Relaxed point defects in Ti12O25 (C2/m)

Each is one defect in a periodic cell, named by the atoms that it adds and removes. Nearby atoms may have rearranged, and its site needn't be the most stable one. Unless it was free, the lattice is the bulk crystal's, which may come from another functional.

One Ti vacancy (O50Ti23, net moment 2 μB), relaxed in r2SCAN:
73
Lattice="-7.4954 -5.6155 -0.0017 7.4954 -5.6155 0.0017 0.7844 16.8465 10.1841" pbc="T T T"
Ti 1.546 -9.279 0.004
Ti 1.497 -1.738 0.074
Ti -1.143 -5.61 0.215
O -1.75 -7.458 0.392
O 5.762 -5.616 0.381
O -1.745 -3.769 0.423
O 3.087 -5.396 0.842
O 2.37 -4.341 1.051
O -4.521 -3.86 1.208
O 2.979 -1.791 1.198
O 0.118 -1.839 1.297
O 0.13 1.893 1.259
O 0.17 -5.638 1.408
O 5.067 -3.728 1.901
O -2.525 -1.868 1.862
O -2.395 -5.619 2.012
Ti -2.978 -3.783 2.009
Ti 4.548 -1.837 2.007
Ti -2.687 -0.006 2.106
Ti -0.365 -1.92 3.129
O -0.993 0 3.13
Ti 7.07 -0.011 3.137
Ti -0.386 1.934 3.07
O -0.94 -3.738 3.224
O -0.952 3.74 3.21
O -3.578 -0.005 3.742
O 3.994 -1.905 3.838
O 1.181 -1.886 3.905
O 1.172 1.876 3.877
O 3.998 1.891 3.854
O 1.133 5.597 3.974
O -1.576 -1.855 4.714
O -1.572 1.86 4.701
O -1.626 5.612 4.789
Ti 2.594 5.593 5.038
Ti 2.598 1.843 5.053
Ti 5.699 1.872 5.137
Ti -4.851 3.74 5.09
Ti -1.757 0.018 5.15
Ti -1.841 3.729 5.166
O 2.394 -0.014 5.413
O 2.353 3.731 5.493
O 2.329 7.462 5.473
O -0.34 0 6.235
O -3.227 3.667 6.339
O -0.389 3.721 6.332
O 4.261 5.673 6.285
O -0.372 7.478 6.313
O -3.193 7.556 6.357
O 1.732 1.845 7.002
O 1.73 9.34 7.029
Ti 1.179 3.675 7.12
O 1.776 5.573 7.075
Ti 1.212 7.493 7.099
Ti 1.227 11.212 7.179
O 3.214 11.228 8.037
Ti 3.565 5.534 8.051
Ti -3.745 7.372 8.129
O 3.194 7.439 8.243
O -4.42 9.248 8.35
Ti 3.656 9.398 8.271
O -2.124 10.306 8.312
O 0.506 11.272 8.826
O 0.632 7.492 8.934
O 0.63 3.659 8.973
O -2.217 7.445 9.014
O 5.305 9.362 8.978
O -2.225 11.325 9.139
O 2.633 9.283 9.815
O -4.965 11.222 9.78
O 2.641 13.035 10.048
Ti -0.807 14.937 10.14
Ti -0.749 7.513 10.152
